Relaxed point defects in Cu2ZnSnS4 (I-42m)

Each is one defect in a periodic cell, named by the atoms that it adds and removes. Nearby atoms may have rearranged, and its site needn't be the most stable one. Unless it was free, the lattice is the bulk crystal's, which may come from another functional.

One interstitial Si atom (Cu12S24SiSn6Zn6, charge +2), loosely relaxed in r2SCAN:
49
Lattice="2.702 -8.1061 -5.4275 2.702 8.1061 -5.4275 8.1061 -2.702 5.4275" pbc="T T T"
Cu 5.46 -2.486 -8.113
S 4.067 1.373 -6.931
S 4.045 -4.023 -6.773
S 6.845 -1.331 -6.811
Zn 2.731 -8.039 -5.432
Zn 8.142 -2.717 -5.421
Sn 5.398 0.031 -5.402
Sn 10.767 0.047 -5.409
Zn 8.069 2.737 -5.425
Sn 5.508 -5.47 -5.33
S 4.018 -6.773 -3.964
S 6.809 -3.972 -3.953
S 12.188 -3.882 -3.986
S 4.014 -1.396 -3.988
S 9.4 -1.376 -3.993
S 6.763 1.436 -3.98
S 4.006 3.97 -3.97
Cu 8.046 -0.007 -2.786
Cu 5.412 -8.07 -2.709
Cu 2.724 -5.363 -2.734
Cu 8.08 -5.385 -2.67
Cu 5.385 -2.708 -2.699
Cu 10.772 -2.653 -2.71
Cu 2.713 -0.055 -2.687
Cu 5.394 2.691 -2.656
Cu 8.07 5.374 -2.707
S 9.464 1.306 -1.6
S 9.472 -4.035 -1.451
S 6.683 -1.284 -1.462
S 9.422 -9.517 -1.406
S 6.684 -6.677 -1.42
S 4.055 -4.061 -1.432
S 1.268 -1.304 -1.438
S 4.084 1.282 -1.445
S 6.719 4.059 -1.413
Zn 10.811 -0.043 -0.248
Sn 8.016 -2.698 -0.03
Sn 2.708 -2.628 -0.013
Zn 5.36 -0.046 0.005
Sn 8.14 2.662 -0.007
Zn 10.692 -5.28 0.054
S 9.513 -6.701 1.435
S 9.546 -1.343 1.448
S 6.689 -4.082 1.451
S 4.077 -1.307 1.491
S 6.594 1.305 1.462
Si 9.632 1.209 1.762
Cu 8.106 -5.387 2.67
Cu 7.944 -0.085 2.716

One interstitial Si atom (Cu12S24SiSn6Zn6, charge +4), loosely relaxed in r2SCAN:
49
Lattice="2.702 -8.1061 -5.4275 2.702 8.1061 -5.4275 8.1061 -2.702 5.4275" pbc="T T T"
Cu 5.465 -2.64 -8.113
S 4.086 -4.004 -6.925
S 6.815 -1.327 -6.876
S 4.104 1.411 -6.905
Zn 2.767 -2.79 -5.475
Zn 2.749 -7.976 -5.407
Sn 5.404 -5.378 -5.421
Zn 8.096 -2.587 -5.44
Sn 5.427 -0.005 -5.424
Zn 8.036 2.617 -5.391
Zn 3.044 2.706 -5.416
Sn 5.412 5.414 -5.4
S 4.048 -6.741 -3.963
S 6.855 -3.979 -4.023
S 3.955 -1.371 -4.033
S 9.477 -1.397 -3.994
S 12.335 -3.916 -3.899
S 6.756 1.373 -3.927
S 4.039 4.055 -3.919
Cu 5.16 -2.935 -3.005
Cu 8.12 -0.036 -2.874
Cu 5.396 -8.063 -2.726
Cu 2.812 -5.35 -2.658
Cu 10.894 -2.644 -2.735
Cu 5.401 2.709 -2.72
Cu 8.076 5.427 -2.66
Cu 7.839 -5.096 -2.368
Cu 2.889 -0.292 -2.422
S 9.662 -4.141 -1.56
S 4.05 1.354 -1.501
S 6.618 4.158 -1.498
S 9.469 -9.491 -1.426
S 6.685 -6.71 -1.415
S 4.154 -4.046 -1.377
S 1.236 -1.337 -1.377
S 6.857 -1.292 -1.229
S 9.357 1.234 -1.23
Sn 8.129 -8.051 0.013
Sn 8.1 -3.185 0.002
Zn 5.068 0.014 -0.001
Si 8.109 -0.033 -0.017
Sn 8.133 3.128 0.015
S 9.352 -1.276 1.219
S 6.868 1.218 1.211
S 9.587 -6.728 1.445
S 4.069 -1.303 1.512
S 6.571 -4.176 1.569
Cu 8.361 -5.174 2.4
Cu 8.116 -0.007 2.888

One interstitial Si atom (Cu12S24SiSn6Zn6), loosely relaxed in r2SCAN:
49
Lattice="2.702 -8.1061 -5.4275 2.702 8.1061 -5.4275 8.1061 -2.702 5.4275" pbc="T T T"
S 4.683 -0.751 -9.02
Cu 8.109 0.023 -8.1
Cu 5.567 -2.648 -8.021
S 3.988 -3.971 -6.97
S 6.928 -1.366 -6.698
S 4.047 1.541 -6.717
Sn 5.506 -5.381 -5.478
Zn 2.713 -2.744 -5.393
Sn 5.401 0.009 -5.383
Sn 10.805 0.007 -5.408
Zn 8.075 2.712 -5.393
Sn 5.32 5.337 -5.426
Zn 8.187 -2.768 -5.338
S 4.124 -6.713 -3.995
S 3.988 -1.417 -3.998
S 6.786 1.391 -3.964
S 3.933 3.991 -3.952
S 6.848 -4.03 -3.937
S 9.456 -1.396 -3.943
Si 11.325 -4.916 -3.163
Cu 8.128 -5.51 -2.756
Cu 5.386 -2.751 -2.75
Cu 2.625 -0.024 -2.779
Cu 2.734 -5.396 -2.728
Cu 8.057 -0.043 -2.714
Cu 5.342 2.665 -2.726
Cu 10.738 2.677 -2.739
Cu 8.051 5.384 -2.708
Cu 10.904 -2.52 -2.627
S 9.673 -4.202 -1.615
S 1.283 -1.361 -1.479
S 6.638 -1.336 -1.486
S 4.056 1.224 -1.503
S 9.454 1.262 -1.464
S 6.656 4.049 -1.455
S 9.453 -9.509 -1.435
S 6.717 -6.698 -1.398
S 4.079 -4.089 -1.426
Sn 8.059 -2.777 -0.074
Zn 5.193 -0.219 -0.098
Zn 0.17 0.142 -0.131
Sn 7.859 2.455 -0.052
Zn 10.67 0.006 0.077
S 6.421 1.025 1.35
S 9.496 -6.712 1.459
S 6.642 -4.103 1.48
S 3.964 -1.402 1.469
S 9.395 -1.329 1.452
Cu 7.988 0.004 2.658

One interstitial Si atom (Cu12S24SiSn6Zn6, charge -2), loosely relaxed in r2SCAN:
49
Lattice="2.702 -8.1061 -5.4275 2.702 8.1061 -5.4275 8.1061 -2.702 5.4275" pbc="T T T"
S 4.699 -0.789 -9.034
Cu 5.808 -2.629 -8.019
Cu 8.161 -0.031 -8.016
S 3.875 -3.851 -7.499
S 4.104 1.601 -6.667
S 6.963 -1.375 -6.596
Zn 2.815 -2.773 -5.644
Sn 5.315 -5.104 -5.368
Sn 5.338 5.325 -5.423
Sn 5.387 0.001 -5.343
Zn 8.087 2.726 -5.323
Zn 8.183 -2.78 -5.195
S 3.94 -1.464 -4.056
S 3.982 3.957 -3.968
S 4.185 -6.787 -3.881
S 9.473 -1.309 -3.921
S 6.764 1.388 -3.927
S 6.93 -3.995 -3.758
Si 11.346 -4.948 -3.313
Cu 2.609 -0.028 -2.783
Cu 10.778 2.654 -2.773
Cu 8.121 -5.582 -2.727
Cu 2.786 -5.396 -2.742
Cu 5.376 -2.689 -2.735
Cu 8.019 -0.042 -2.652
Cu 10.986 -2.296 -2.646
Cu 5.29 2.602 -2.65
Cu 8.011 5.383 -2.601
S 9.869 -4.226 -1.964
S 1.289 -1.376 -1.47
S 9.48 -9.526 -1.388
S 4.118 -4.082 -1.412
S 6.578 -1.28 -1.417
S 3.89 1.3 -1.432
S 9.473 1.259 -1.44
S 6.576 4.05 -1.389
S 6.737 -6.69 -1.344
Sn 8.029 -2.968 -0.154
Zn 5.051 -0.165 -0.158
Zn 0.26 0.171 -0.068
Sn 7.757 2.367 -0.107
Sn 8.155 -8.071 0.048
Zn 10.629 -0.029 0.133
S 6.334 0.99 1.321
S 9.607 -6.66 1.392
S 9.352 -1.408 1.404
S 3.971 -1.427 1.501
S 6.56 -4.133 1.614
Cu 7.873 -0.148 2.521

One interstitial Si atom (Cu12S24SiSn6Zn6, charge -4), loosely relaxed in r2SCAN:
49
Lattice="2.702 -8.1061 -5.4275 2.702 8.1061 -5.4275 8.1061 -2.702 5.4275" pbc="T T T"
S 4.588 -0.938 -9.137
Cu 5.81 -2.612 -8.028
Cu 8.147 -0.033 -7.984
S 3.867 -3.843 -7.589
S 4.113 1.619 -6.702
S 6.979 -1.41 -6.588
Sn 5.26 -5.119 -5.414
Sn 5.424 0.032 -5.399
Sn 5.29 5.311 -5.41
Zn 8.047 2.74 -5.227
Zn 8.198 -2.739 -5.106
S 3.94 -1.44 -4.111
S 4.167 -6.802 -3.87
S 9.468 -1.269 -3.853
S 6.753 1.378 -3.859
S 4.027 3.916 -3.914
S 6.838 -3.98 -3.776
Si 11.17 -5.142 -3.614
Cu 2.786 -5.356 -2.768
Cu 2.681 0.012 -2.803
Cu 5.337 -2.635 -2.729
Cu 11.044 -2.33 -2.676
Cu 7.983 -5.504 -2.632
Cu 8.041 5.416 -2.568
Cu 8.079 0.026 -2.47
Cu 5.353 2.656 -2.497
S 9.865 -4.261 -2.115
S 1.346 -1.317 -1.485
S 9.825 1.22 -1.51
S 4.116 -4.07 -1.384
S 6.588 -1.296 -1.373
S 3.939 1.29 -1.386
S 9.511 -9.536 -1.34
S 6.532 4.288 -1.344
S 6.663 -6.676 -1.25
Sn 7.477 2.027 -0.45
Zn 10.938 -5.423 -0.349
Sn 8.095 -2.989 -0.18
Zn 5.101 -0.154 -0.046
Zn 0.23 0.112 -0.023
Sn 8.154 -8.075 0.076
Zn 10.688 -0.019 0.15
S 9.677 -6.605 1.294
S 9.38 -1.407 1.393
S 3.937 -1.438 1.483
S 6.597 -4.069 1.607
S 6.203 0.926 1.609
Cu 7.904 -0.196 2.535
Cu 8.168 -5.377 2.597

One interstitial Si atom (Cu12S24SiSn6Zn6, charge -3, atomic moments summing to 0.7 μB), loosely relaxed in r2SCAN:
49
Lattice="2.702 -8.1061 -5.4275 2.702 8.1061 -5.4275 8.1061 -2.702 5.4275" pbc="T T T"
S 4.676 -0.816 -9.026
Cu 5.81 -2.643 -8.004
Cu 8.166 -0.031 -8.006
S 3.858 -3.837 -7.523
S 4.022 1.743 -6.731
S 7.067 -1.47 -6.625
Zn 2.825 -2.732 -5.663
Sn 5.376 0.002 -5.481
Sn 5.303 -5.103 -5.385
Sn 5.324 5.305 -5.419
Zn 8.055 2.719 -5.263
Zn 8.203 -2.795 -5.155
S 3.942 -1.483 -4.046
S 3.984 3.945 -3.952
S 4.184 -6.779 -3.872
S 9.465 -1.301 -3.91
S 6.747 1.372 -3.915
S 6.911 -4.014 -3.754
Si 11.301 -4.979 -3.391
Cu 2.792 -5.354 -2.754
Cu 2.647 -0.039 -2.791
Cu 8.105 -5.585 -2.706
Cu 5.39 -2.676 -2.732
Cu 10.987 -2.288 -2.639
Cu 8.035 -0.003 -2.62
Cu 5.306 2.599 -2.63
Cu 8.002 5.382 -2.588
S 9.866 -4.225 -2.004
S 1.3 -1.363 -1.458
S 9.473 -9.535 -1.361
S 4.136 -4.076 -1.395
S 6.603 -1.278 -1.409
S 3.904 1.296 -1.417
S 9.555 1.253 -1.448
S 6.551 4.098 -1.376
S 6.718 -6.679 -1.315
Sn 7.698 2.292 -0.195
Sn 8.051 -2.967 -0.15
Zn 5.06 -0.181 -0.147
Zn 0.247 0.152 -0.035
Sn 8.142 -8.069 0.062
Zn 10.626 -0.012 0.149
S 9.615 -6.633 1.349
S 9.362 -1.41 1.421
S 6.311 0.963 1.372
S 3.967 -1.435 1.481
S 6.576 -4.111 1.621
Cu 7.874 -0.168 2.545
Cu 8.099 -5.441 2.649

One interstitial Si atom (Cu12S24SiSn6Zn6, charge -1, atomic moments summing to 0.8 μB), loosely relaxed in r2SCAN:
49
Lattice="2.702 -8.1061 -5.4275 2.702 8.1061 -5.4275 8.1061 -2.702 5.4275" pbc="T T T"
S 4.69 -0.774 -9.006
Cu 8.14 0.014 -8.062
Cu 5.745 -2.631 -8.022
S 3.873 -3.815 -7.286
S 4.082 1.584 -6.685
S 6.965 -1.357 -6.639
Sn 5.442 -5.283 -5.518
Sn 5.396 0.007 -5.361
Zn 8.079 2.727 -5.351
Sn 5.32 5.327 -5.422
Zn 8.184 -2.774 -5.248
S 4.161 -6.739 -3.951
S 3.958 -1.451 -4.044
S 6.864 -4.026 -3.872
S 9.467 -1.342 -3.932
S 6.793 1.379 -3.947
S 3.971 3.959 -3.944
Si 11.328 -4.92 -3.227
Cu 8.096 -5.556 -2.772
Cu 5.376 -2.731 -2.752
Cu 2.618 -0.048 -2.792
Cu 2.77 -5.388 -2.745
Cu 8.05 -0.044 -2.666
Cu 5.34 2.619 -2.684
Cu 10.744 2.674 -2.744
Cu 10.95 -2.372 -2.639
Cu 8.016 5.384 -2.629
S 9.77 -4.22 -1.861
S 1.277 -1.364 -1.464
S 6.625 -1.338 -1.46
S 4.025 1.194 -1.492
S 9.462 -9.514 -1.401
S 6.726 -6.68 -1.371
S 4.095 -4.082 -1.416
S 9.464 1.263 -1.431
S 6.62 4.037 -1.398
Zn 10.808 -5.419 -0.103
Sn 8.068 -2.874 -0.083
Zn 5.139 -0.251 -0.124
Zn 0.206 0.161 -0.081
Sn 7.8 2.393 -0.057
Sn 8.125 -8.073 0.034
Zn 10.653 -0.016 0.124
S 6.365 0.987 1.328
S 9.545 -6.671 1.429
S 3.958 -1.423 1.494
S 9.378 -1.347 1.465
S 6.58 -4.111 1.565
Cu 7.919 -0.061 2.605

One interstitial Si atom (Cu12S24SiSn6Zn6, charge +1, atomic moments summing to 0.7 μB), loosely relaxed in r2SCAN:
49
Lattice="2.702 -8.1061 -5.4275 2.702 8.1061 -5.4275 8.1061 -2.702 5.4275" pbc="T T T"
Cu 5.469 -2.454 -8.113
S 4.074 1.346 -6.951
S 4.046 -4.003 -6.758
S 6.875 -1.363 -6.787
Zn 2.736 -8.025 -5.468
Zn 8.197 -2.764 -5.406
Sn 5.402 0.007 -5.404
Sn 10.741 0.043 -5.416
Zn 8.031 2.731 -5.435
Sn 5.515 -5.46 -5.345
S 4.03 -6.78 -3.983
S 6.767 -3.945 -3.96
S 12.245 -3.827 -3.99
S 3.944 -1.362 -4.01
S 9.388 -1.368 -3.979
S 6.743 1.427 -3.985
S 4.046 4.008 -3.984
Cu 2.717 -5.373 -2.759
Cu 8.008 -0.015 -2.766
Cu 5.408 -8.104 -2.724
Cu 7.999 -5.388 -2.697
Cu 5.311 -2.685 -2.736
Cu 10.755 -2.672 -2.726
Cu 8.045 5.311 -2.679
Cu 2.733 0.001 -2.643
Cu 5.428 2.715 -2.635
S 9.487 1.283 -1.618
S 9.448 -4.088 -1.533
S 1.257 -1.292 -1.493
S 6.645 -1.318 -1.493
S 9.388 -9.527 -1.415
S 6.648 -6.691 -1.424
S 4.024 -4.06 -1.447
S 4.129 1.3 -1.413
S 6.792 3.978 -1.319
Zn 10.88 0.004 -0.291
Zn 10.653 -5.253 0.002
Sn 8.057 -2.691 0.009
Sn 2.706 -2.6 -0.032
Zn 5.389 -0.081 -0.005
Sn 8.266 2.558 0.127
S 9.514 -6.704 1.402
S 6.618 -4.126 1.43
S 4.089 -1.33 1.489
S 6.527 1.3 1.454
S 9.704 -1.076 1.591
Si 9.721 1.103 1.852
Cu 8.085 -5.382 2.609
Cu 7.82 -0.011 2.749

One interstitial Si atom (Cu12S24SiSn6Zn6, charge +3, atomic moments summing to 0.8 μB), loosely relaxed in r2SCAN:
49
Lattice="2.702 -8.1061 -5.4275 2.702 8.1061 -5.4275 8.1061 -2.702 5.4275" pbc="T T T"
Cu 5.456 -2.628 -8.124
S 4.117 -4.011 -6.913
S 6.804 -1.319 -6.864
S 4.079 1.437 -6.9
Zn 2.766 -7.965 -5.454
Zn 2.772 -2.784 -5.494
Sn 5.421 -5.375 -5.408
Zn 8.067 -2.573 -5.396
Sn 5.388 0.004 -5.436
Zn 3.01 2.697 -5.357
Zn 8.045 2.644 -5.343
S 4.049 -6.744 -3.97
S 6.851 -3.988 -3.989
S 12.363 -3.893 -3.951
S 3.951 -1.373 -4.032
S 9.472 -1.372 -3.98
S 6.721 1.375 -3.948
S 4.057 4.085 -3.923
Cu 5.161 -2.921 -2.994
Cu 8.09 -0.021 -2.869
Cu 10.902 -2.637 -2.754
Cu 5.398 -8.06 -2.713
Cu 2.817 -5.354 -2.653
Cu 5.406 2.731 -2.713
Cu 8.067 5.443 -2.646
Cu 2.882 -0.252 -2.45
Cu 7.893 -5.156 -2.391
S 9.779 -4.259 -1.678
S 4.044 1.378 -1.505
S 9.473 -9.462 -1.442
S 6.674 -6.699 -1.396
S 4.161 -4.046 -1.37
S 1.261 -1.336 -1.397
S 6.589 4.186 -1.448
S 6.796 -1.194 -1.256
S 9.345 1.231 -1.217
Sn 8.038 -3.332 -0.068
Sn 8.129 -8.045 0.014
Sn 2.733 -2.671 0.027
Si 8.099 -0.061 -0.01
Zn 5.101 0.022 -0.046
Sn 8.124 3.11 0.021
S 9.37 -1.272 1.198
S 6.884 1.222 1.235
S 9.602 -6.728 1.44
S 4.085 -1.275 1.504
S 6.497 -4.285 1.72
Cu 8.35 -5.221 2.428
Cu 8.17 -0.022 2.86
